Relaxed surfaces of CoNi7Si8 (P-1)

Miller indices refer to the conventional cell with roughly a = 7.8 Å, b = 7.8 Å, c = 8.3 Å, alpha = 115.6°, beta = 115.6°, gamma = 94.8°. A slab's termination, or an adsorbate's site, needn't be the most stable one. Unless it was free, the lattice is the bulk crystal's, which may come from another functional.

A (-111) slab with O added as an adsorbate (Co4Ni28OSi32), relaxed in RPBE with the first 36 atoms held:
65
Lattice="8.7748 0 0 0.009 10.4429 0 0 0 22.3083" pbc="T T F"
Si 3.109 9.564 5.932
Si 3.099 4.3 6.044
Ni 1.045 0.121 6.141
Ni 1.057 5.356 6.163
Si 8.209 1.798 6.464
Ni 1.598 2.677 6.477
Si 8.294 7.085 6.466
Ni 1.668 7.918 6.454
Si 6.527 3.518 6.828
Si 6.581 8.744 6.832
Ni 4.373 7.887 6.912
Ni 4.355 2.583 6.956
Ni 4.819 10.361 7.311
Co 4.788 5.08 7.389
Si 2.73 1.028 7.491
Si 2.798 6.282 7.471
Ni 7.535 5.289 7.923
Co 7.526 0.051 7.969
Si 0.8 4.184 8.026
Si 0.769 9.385 7.989
Si 5.841 1.583 8.475
Si 5.781 6.808 8.454
Ni 7.907 2.633 8.658
Ni 7.861 7.86 8.685
Si 4.021 3.571 8.997
Si 4.003 8.812 8.987
Ni 1.865 7.806 9.244
Ni 1.868 2.569 9.268
Ni 2.396 5.207 9.564
Ni 2.388 10.419 9.59
Si 0.226 0.858 9.677
Si 0.233 6.114 9.693
Si 7.208 4.339 10.115
Si 7.215 9.595 10.132
Ni 5.053 0.035 10.219
Ni 5.045 5.247 10.244
Ni 5.575 7.885 10.538
Ni 5.578 2.649 10.561
Si 3.439 1.642 10.827
Si 3.432 6.881 10.78
Ni 8.352 2.592 11.12
Ni 8.305 7.817 11.207
Si 1.592 8.875 11.332
Si 1.656 3.64 11.351
Si 6.665 1.077 11.825
Si 6.629 6.264 11.798
Ni 8.674 5.162 11.871
Co 8.673 10.403 11.85
Si 4.651 4.163 12.338
Si 4.703 9.473 12.311
Co 2.669 5.368 12.401
Ni 2.603 0.102 12.494
Ni 3.134 7.868 12.795
Ni 3.055 2.576 12.899
Si 0.987 6.877 12.933
Si 0.846 1.706 12.986
Si 7.913 3.371 13.338
Ni 5.802 7.801 13.298
Ni 5.763 2.529 13.366
Si 7.93 8.713 13.366
Ni 6.372 5.09 13.66
Ni 6.364 10.374 13.698
Si 4.341 6.155 13.758
Si 4.294 0.909 13.903
O 0.291 7.747 14.22
